Relaxed crystal structures

Hg2CdO2(SO4) (P-1), relaxed in r2SCAN:
{"group": "P-1", "cell": {"a": 6.804, "b": 7.216, "c": 7.407, "alpha": 73.37, "beta": 66.52, "gamma": 63.3}, "sites": [["Hg", "2i", 0.1571, 0.3606, 0.2851], ["Hg", "2i", 0.3406, 0.6356, 0.7163], ["Cd", "2i", 0.3316, 0.1297, 0.7225], ["S", "2i", 0.2064, 0.866, 0.1951], ["O", "2i", 0.0354, 0.104, 0.6754], ["O", "2i", 0.1484, 0.4701, 0.7645], ["O", "2i", 0.2068, 0.0643, 0.0616], ["O", "2i", 0.3057, 0.6907, 0.081], ["O", "2i", 0.3437, 0.8203, 0.3277], ["O", "2i", 0.4504, 0.2015, 0.3635]]}

HgS2O7 (P21), relaxed in r2SCAN:
{"group": "P2_1", "cell": {"a": 5.126, "b": 8.789, "c": 7.353, "beta": 111.69}, "sites": [["Hg", "2a", 0.2068, 0.25, 0.2194], ["S", "2a", 0.8144, 0.4755, 0.4133], ["S", "2a", 0.5697, 0.0711, 0.9725], ["O", "2a", 0.352, 0.0639, 0.0551], ["O", "2a", 0.7353, 0.2092, 0.0183], ["O", "2a", 0.7277, 0.9313, -0.0016], ["O", "2a", 0.595, 0.5957, 0.2645], ["O", "2a", 0.0461, 0.4578, 0.3458], ["O", "2a", 0.6618, 0.3355, 0.4089], ["O", "2a", 0.8948, 0.5583, 0.5955]]}

CaCd(SeO3)2 (P21/c), relaxed in r2SCAN:
{"group": "P2_1/n", "cell": {"a": 5.798, "b": 5.71, "c": 9.221, "beta": 97.56}, "sites": [["Cd", "2b", 0.5, 0, 0], ["Ca", "2c", 0.5, 0, 0.5], ["Se", "4e", 0.9741, 0.0616, 0.2929], ["O", "4e", 0.2156, 0.2274, 0.3368], ["O", "4e", 0.849, 0.1902, 0.1362], ["O", "4e", 0.813, 0.1864, 0.4212]]}

SrHg(CO3)2 (R-3), relaxed in r2SCAN:
{"group": "R-3", "cell": {"a": 5.134, "c": 17.526}, "sites": [["Sr", "3a", 0, 0, 0], ["Hg", "3b", 0, 0, 0.5], ["C", "6c", 0, 0, 0.2445], ["O", "18f", 0.2468, 0.9925, 0.2458]]}
